Relaxed structures from a DFT study of these cases:
- Sn on Ga's site with added H near the interface of amorphous Al2O3 on amorphous InGaZnO4
- Sn on Ga's site near the interface of amorphous Al2O3 on amorphous InGaZnO4

They can include metastable forms and reference structures, such as a clean host or a free molecule. Learned potentials proposed many of the starting structures, and made any amorphous part.

A periodic cell (Al52Ga19HIn20O158SnZn20), relaxed in HSE06:
271
Lattice="11 0 0 0 11 0 0 0 25.6374" pbc="T T T"
Ga 8.363 3.725 0.248
O 0.268 9.895 0.249
O 7.594 9.456 0.268
In 2.603 3.941 0.51
Zn 6.861 0.208 0.608
Zn 3.573 0.514 0.622
O 5.725 7.18 0.73
Ga 5.71 5.287 1.105
O 9.004 5.297 1.105
In 10.965 6.097 1.138
In 3.583 7.485 1.091
In 9.421 9.05 1.1
O 5.839 3.202 1.201
O 1.385 7.687 1.157
O 3.854 5.371 1.344
O 3.378 9.77 1.548
O 3.083 2.175 1.609
O 9.081 2.651 1.605
Zn 10.99 2.853 1.601
O 0.419 0.93 1.743
Zn 1.503 9.645 1.807
O 0.94 4.427 2.196
O 5.794 0.266 2.268
Ga 5.864 2.063 2.574
O 9.707 7.497 2.564
O 8.88 10.503 2.585
O 6.403 5.529 2.91
Zn 8.476 5.751 2.941
Ga 10.445 0.263 3.136
O 4.324 7.681 3.112
Ga 2.909 1.955 3.397
In 4.39 9.852 3.387
Zn 8.877 2.784 3.508
O 0.494 9.688 3.506
O 1.151 6.651 3.765
O 7.19 1.968 3.858
O 4.649 2.606 3.901
Ga 10.856 7.936 3.943
Zn 5.025 4.613 3.989
Ga 1.415 4.796 3.962
O 3.013 0.281 4.074
In 7.513 10.862 4.237
O 9.306 4.478 4.257
Zn 2.953 7.079 4.341
In 6.062 7.301 4.309
O 1.731 2.921 4.37
O 6.136 9.356 4.354
O 10.144 1.408 4.541
O 3.256 5.116 4.617
O 7.937 6.853 5.043
Zn 1.733 10.153 4.991
O 3.055 8.793 5.21
Ga 5.719 2.298 5.528
Zn 0.157 2.814 5.646
O 6.159 4.119 5.581
O 8.869 10.045 5.623
O 10.763 8.054 5.759
O 0.863 4.751 5.854
In 8.278 4.943 5.943
O 6.63 0.807 6.015
O 5.086 6.786 6.152
In 2.806 3.883 6.345
O 4.141 2.176 6.618
Zn 0.319 6.387 6.633
In 8.785 8.161 6.584
In 9.868 0.433 6.723
O 0.943 10.653 6.711
In 3.917 8.211 7.009
O 9.796 2.502 7.119
O 1.534 2.416 7.203
Zn 2.728 0.758 7.252
Zn 5.659 5.238 7.291
O 9.465 6.194 7.336
O 1.852 7.467 7.535
O 4.277 10.173 7.534
O 7.097 8.738 7.678
Ga 0.87 9.102 7.733
O 7.517 4.347 7.779
In 6.446 10.762 7.762
O 3.981 4.39 8.046
O 8.492 0.356 8.363
O 10.191 8.809 8.448
In 8.102 2.498 8.532
Ga 4.383 2.57 8.562
O 6.08 1.853 8.655
In 0.279 2.881 8.809
Zn 8.677 5.417 8.979
O 5.901 5.994 9.134
O 3.35 1.015 9.179
O 2.041 9.502 9.177
O 0.031 0.911 9.433
Zn 1.969 7.403 9.494
In 6.502 7.992 9.464
O 4.392 8.174 9.481
Ga 3.993 10.093 9.468
O 9.518 3.752 9.686
O 5.888 10.339 9.841
O 1.601 3.865 10.034
Ga 4.552 5.2 10.061
Ga 9.92 7.93 10.063
Zn 1.635 0.173 10.195
O 8.29 6.988 10.169
In 9.389 0.164 10.389
O 4.458 3.364 10.372
O 0.319 6.829 10.42
Zn 6.09 1.243 10.551
O 7.985 1.696 10.638
O 3.02 6.264 10.643
Ga 2.822 2.985 11.179
O 9.472 9.304 11.247
H 1.004 9.761 11.367
O 3.555 9.688 11.492
O 2.115 1.391 11.636
In 1.064 5.218 11.611
Sn 4.207 7.671 11.594
In 9.123 2.993 11.75
O 5.331 5.954 11.817
Zn 7.495 6.374 11.984
O 5.95 8.525 12.125
O 5.262 1.279 12.268
O 10.05 0.917 12.436
O 10.99 3.473 12.389
O 8.181 4.683 12.468
Zn 5.136 10.395 12.468
O 2.748 4.195 12.563
Ga 1.872 9.32 12.658
Ga 0.807 1.335 12.88
Ga 9.663 8.988 13.077
Zn 4.388 4.824 13.264
O 8.26 7.765 13.292
O 3.106 7.855 13.264
O 0.366 8.308 13.38
O 0.332 5.615 13.559
Ga 6.015 2.069 13.692
O 7.879 2.243 13.743
O 1.579 10.779 13.759
O 5.921 3.875 13.931
Ga 6.695 8.499 13.889
Al 7.753 4.156 14.096
O 6.345 10.291 14.116
Al 0.009 3.974 14.173
O 0.593 2.234 14.453
Al 0.494 7 14.559
O 9.501 10.037 14.586
In 9.392 1.153 14.81
O 9.372 3.847 14.945
O 7.407 5.666 15.054
O 4.089 5.77 15.09
Al 3.529 7.563 15.088
O 5.654 7.681 15.217
O 5.397 1.545 15.397
O 3.186 9.341 15.421
O 1.937 6.785 15.486
Al 1.831 10.496 15.464
Al 6.289 0.043 15.708
O 10.154 7.301 15.654
O 3.057 3.403 15.767
Al 5.744 5.824 15.796
O 0.731 4.276 15.896
Al 2.439 5.086 15.98
Al 1.372 2.514 16.124
Al 8.569 6.579 16.093
Al 9.806 9.051 16.076
O 7.911 0.432 16.257
O 2.198 0.959 16.32
O 8.116 8.351 16.318
O 0.466 9.738 16.348
Al 4.583 2.823 16.418
O 10.45 1.937 16.628
O 5.66 4.238 16.746
Al 9.665 3.594 16.764
O 5.574 9.848 16.761
Al 6.461 8.295 17.005
Al 3.922 9.383 17.037
O 8.889 5.22 17.212
O 3.974 7.643 17.197
O 7.968 2.926 17.321
O 6.648 6.468 17.36
Al 7.19 4.485 17.642
Al 7.904 1.254 17.823
O 2.473 5.315 17.754
O 4.265 2.007 17.929
O 1.536 2.648 18.038
O 2.786 10.224 17.951
Al 1.016 9.662 18.084
Al 2.635 1.074 18.195
Al 2.789 6.958 18.342
O 10.301 3.592 18.515
O 1.367 7.984 18.466
O 10.192 9.171 18.531
O 6.455 0.631 18.602
Al 10.858 1.851 18.656
Al 1.181 4.376 18.657
O 6.76 8.581 18.731
O 0.846 0.282 18.837
O 9.276 0.88 18.848
O 0.123 5.791 18.923
Al 9.445 5.126 19.241
Al 7.216 6.89 19.197
Al 10.724 7.501 19.247
O 7.434 4.888 19.346
O 8.962 6.919 19.309
Al 5.1 1.609 19.486
Al 6.333 10.114 19.704
Al 9.429 10.317 19.673
O 3.376 0.979 19.937
O 4.664 9.419 19.894
O 3.466 6.792 19.951
O 1.928 4.276 20.327
O 0.456 1.978 20.449
O 5.948 2.979 20.395
O 5.96 6.522 20.401
O 7.93 10.072 20.5
Al 0.918 0.247 20.735
Al 6.136 4.769 20.826
O 2.015 9.795 20.848
O 5.731 0.536 20.907
Al 4.872 7.894 20.863
Al 3.687 10.493 20.918
O 9.732 4.754 20.957
O 0.119 7.546 20.972
Al 2.946 5.548 21.07
O 10.386 10.433 21.102
Al 1.318 3.053 21.479
Al 6.582 1.893 21.735
O 4.369 4.67 21.688
Al 0.024 5.843 21.793
Al 1.658 8.194 21.794
O 6.167 8.724 21.871
O 1.776 6.295 22.145
O 3.543 8.212 22.083
Al 7.607 9.597 22.169
O 8.248 2.365 22.263
O 7.185 4.9 22.332
O 0.998 0.49 22.536
O 2.697 2.495 22.517
Al 8.886 4.23 22.456
O 0.42 4.003 22.623
O 3.893 10.957 22.708
Al 4.137 3.43 22.938
Al 10.61 10.231 22.882
O 9.086 9.068 22.995
O 7.131 0.105 23.145
O 5.625 2.485 23.109
O 9.783 6.018 23.058
Al 2.483 0.868 23.292
O 0.773 8.868 23.294
O 5.04 6.471 23.729
Al 4.153 7.936 23.688
Al 5.383 10.808 23.683
Al 8.457 1.383 23.765
Al 6.589 5.778 23.766
Al 9.272 7.483 23.798
O 9.95 0.471 24.16
O 9.313 3.694 24.216
Al 0.093 3.901 24.32
O 7.597 7.163 24.274
O 5.305 9.171 24.393
O 4.068 3.496 24.7
O 2.814 8.015 24.803
O 2.138 0.512 24.943
Al 5.729 2.678 25.025
Al 1.042 8.381 25.029
O 5.192 0.838 25.147
O 6.69 4.595 25.133
O 7.502 1.95 25.167
O 1.022 5.08 25.231
Al 6.542 8.216 25.244
O 0.536 2.525 25.319
O 10.278 7.652 25.255
Al 0.423 0.716 25.48

A periodic cell (Al52Ga20In20O158Zn20), relaxed in r2SCAN:
270
Lattice="11 0 0 0 11 0 0 0 25.6374" pbc="T T T"
Ga 8.36 3.725 0.257
O 7.593 9.485 0.264
O 0.286 9.911 0.262
In 2.589 3.948 0.517
Zn 6.897 0.237 0.684
Zn 3.562 0.523 0.659
O 5.74 7.183 0.752
Ga 5.716 5.285 1.106
O 8.991 5.301 1.113
In 3.592 7.497 1.109
In 9.424 9.08 1.1
O 5.834 3.211 1.201
In 10.957 6.122 1.161
O 1.393 7.707 1.174
O 3.858 5.371 1.364
O 3.082 2.181 1.636
O 9.075 2.641 1.616
Zn 10.98 2.874 1.634
O 3.36 9.807 1.606
O 0.412 0.954 1.763
Zn 1.485 9.641 1.851
O 0.93 4.45 2.192
O 5.824 0.271 2.358
Ga 5.819 2.096 2.59
O 9.656 7.519 2.569
O 8.827 10.559 2.556
O 6.415 5.53 2.907
Zn 8.468 5.77 2.95
Ga 10.4 0.295 3.136
O 4.313 7.692 3.124
Ga 2.864 1.999 3.429
Zn 8.856 2.842 3.51
O 0.429 9.708 3.516
In 4.317 9.871 3.485
O 1.083 6.693 3.75
O 7.161 2.056 3.868
O 4.609 2.665 3.902
Zn 4.99 4.676 3.984
Ga 1.349 4.846 3.974
Ga 10.765 7.958 3.985
O 2.951 0.346 4.175
In 7.435 10.902 4.212
O 9.344 4.515 4.272
Zn 2.898 7.109 4.315
In 6.069 7.312 4.298
O 1.66 2.976 4.368
O 6.063 9.38 4.478
O 10.1 1.435 4.55
O 3.211 5.167 4.588
Zn 1.636 10.178 5.024
O 7.947 6.893 5.057
O 2.993 8.83 5.166
Ga 5.734 2.386 5.508
Zn 0.109 2.885 5.631
O 6.162 4.204 5.561
O 8.789 10.064 5.611
O 10.696 8.098 5.791
O 0.829 4.838 5.894
O 6.627 0.885 6.015
In 8.27 4.97 5.968
O 5.075 6.794 6.123
In 2.782 3.994 6.358
O 4.136 2.292 6.58
In 9.797 0.5 6.665
Zn 0.291 6.47 6.713
In 8.709 8.214 6.657
O 0.867 10.713 6.728
In 3.928 8.272 6.953
Zn 2.752 0.858 7.092
O 9.714 2.606 7.07
O 1.497 2.476 7.168
Zn 5.635 5.338 7.342
O 9.419 6.232 7.393
O 4.174 10.352 7.398
O 1.788 7.581 7.581
In 6.361 10.808 7.743
O 7.424 4.401 7.812
O 7.007 8.788 7.8
Ga 0.81 9.181 7.793
O 3.966 4.481 8.052
O 8.427 0.385 8.332
In 8.058 2.538 8.528
Ga 4.361 2.673 8.52
O 10.112 8.884 8.468
O 6.031 1.869 8.638
In 0.224 3.051 8.738
Zn 8.528 5.497 9.02
O 3.307 1.143 9.112
O 4.196 8.244 9.079
O 5.915 6.063 9.247
O 1.895 9.697 9.286
Ga 3.83 10.122 9.315
O 10.904 1.094 9.414
Zn 2.207 7.515 9.534
In 6.314 8.097 9.627
O 9.464 3.83 9.675
O 5.652 10.377 9.921
Zn 1.603 0.506 9.961
O 1.643 3.884 10.011
Ga 9.958 7.894 10.042
Ga 4.636 5.252 10.25
O 8.286 7.051 10.213
In 9.334 0.139 10.323
O 4.508 3.384 10.388
O 0.44 6.885 10.371
Zn 5.986 1.386 10.543
O 7.925 1.691 10.628
O 3.145 6.351 10.774
Ga 2.849 2.979 11.167
O 9.706 9.328 11.232
O 3.386 9.388 11.543
O 2.154 1.352 11.601
In 1.129 5.261 11.575
In 9.162 2.962 11.7
Ga 4.23 7.473 11.895
O 5.388 5.894 11.979
Zn 7.505 6.317 11.964
O 5.88 8.443 11.97
O 5.165 1.211 12.249
Zn 5.102 10.303 12.156
O 0.049 3.429 12.344
O 10.052 0.902 12.408
O 8.2 4.63 12.451
O 2.762 4.162 12.575
Ga 0.816 1.328 12.819
Ga 2.157 9.153 12.917
Ga 9.742 8.962 13.043
O 8.28 7.778 13.212
Zn 4.384 4.759 13.342
O 0.505 8.263 13.28
O 3.249 7.671 13.436
O 0.357 5.579 13.529
Ga 5.992 1.975 13.655
O 7.858 2.168 13.704
O 1.572 10.713 13.705
Ga 6.673 8.464 13.776
O 5.921 3.786 13.948
O 6.348 10.246 14.004
Al 0.05 3.925 14.13
Al 7.757 4.072 14.066
O 0.647 2.183 14.423
Al 0.568 6.96 14.523
O 9.573 9.997 14.546
In 9.414 1.132 14.763
O 9.403 3.749 14.894
O 7.449 5.607 15.011
O 4.122 5.69 15.182
Al 3.594 7.484 15.213
O 5.701 7.629 15.182
O 5.404 1.467 15.377
O 3.166 9.317 15.408
Al 1.816 10.485 15.443
O 1.954 6.73 15.53
O 10.191 7.284 15.557
Al 6.323 10.97 15.617
O 3.075 3.346 15.762
Al 5.804 5.752 15.789
O 0.738 4.229 15.883
Al 2.463 5.027 16.001
Al 8.624 6.532 16.028
Al 9.829 9.022 16.044
Al 1.391 2.465 16.116
O 7.941 0.359 16.211
O 2.222 0.916 16.317
O 8.167 8.298 16.304
Al 4.617 2.764 16.396
O 0.479 9.712 16.35
O 10.501 1.89 16.614
Al 9.719 3.557 16.733
O 5.717 4.162 16.737
O 5.603 9.804 16.703
Al 6.502 8.256 16.959
Al 3.943 9.393 17.016
O 8.925 5.183 17.163
O 3.977 7.637 17.17
O 8.021 2.867 17.281
O 6.659 6.427 17.341
Al 7.241 4.418 17.628
Al 7.927 1.193 17.78
O 2.505 5.272 17.772
O 4.286 1.969 17.919
O 1.56 2.617 18.038
O 2.818 10.197 17.975
Al 1.038 9.635 18.093
Al 2.656 1.048 18.206
Al 2.81 6.929 18.342
O 10.318 3.557 18.507
O 1.389 7.952 18.46
O 6.475 0.595 18.579
O 10.221 9.143 18.552
Al 10.871 1.816 18.654
Al 1.207 4.339 18.672
O 6.788 8.559 18.691
O 0.871 0.259 18.84
O 9.289 0.834 18.832
O 0.147 5.759 18.924
Al 9.468 5.088 19.247
Al 7.235 6.862 19.163
Al 10.743 7.471 19.248
O 7.478 4.837 19.329
O 8.982 6.883 19.296
Al 5.123 1.585 19.479
Al 6.356 10.085 19.666
Al 9.436 10.281 19.683
O 3.396 0.962 19.947
O 4.699 9.382 19.906
O 3.483 6.77 19.954
O 1.945 4.247 20.341
O 5.971 2.947 20.398
O 5.979 6.486 20.364
O 0.461 1.958 20.453
O 7.932 10.029 20.506
Al 0.936 0.227 20.742
Al 6.158 4.739 20.815
O 5.743 0.499 20.894
Al 4.897 7.856 20.873
O 2.041 9.78 20.855
Al 3.725 10.475 20.93
O 9.751 4.731 20.968
O 0.136 7.526 20.977
Al 2.962 5.526 21.077
O 10.397 10.419 21.111
Al 1.322 3.029 21.493
Al 6.59 1.849 21.747
O 4.394 4.652 21.686
Al 0.04 5.826 21.812
Al 1.676 8.181 21.803
O 6.194 8.635 21.908
O 3.561 8.194 22.088
O 1.797 6.277 22.157
Al 7.603 9.565 22.182
O 8.257 2.345 22.273
O 7.197 4.889 22.329
O 1.013 0.479 22.546
O 2.712 2.478 22.519
Al 8.89 4.203 22.459
O 0.435 3.99 22.639
O 3.916 10.944 22.731
Al 4.147 3.42 22.943
Al 10.619 10.225 22.894
O 9.095 9.065 23.012
O 7.125 0.094 23.147
O 5.629 2.457 23.12
O 9.797 6.01 23.074
Al 2.5 0.857 23.304
O 0.787 8.862 23.302
O 5.033 6.441 23.745
Al 4.168 7.923 23.697
Al 5.388 10.807 23.742
Al 8.463 1.369 23.783
Al 6.597 5.774 23.762
Al 9.279 7.475 23.813
O 9.965 0.472 24.179
O 9.317 3.684 24.226
Al 0.097 3.921 24.337
O 7.602 7.157 24.293
O 5.31 9.16 24.414
O 4.067 3.489 24.707
O 2.828 8.029 24.815
O 2.15 0.524 24.96
Al 5.729 2.675 25.037
Al 1.056 8.389 25.042
O 6.695 4.583 25.124
O 5.199 0.835 25.205
O 7.506 1.94 25.184
O 1.019 5.123 25.228
O 0.558 2.552 25.347
O 10.284 7.664 25.268
Al 6.556 8.22 25.267
Al 0.434 0.734 25.502
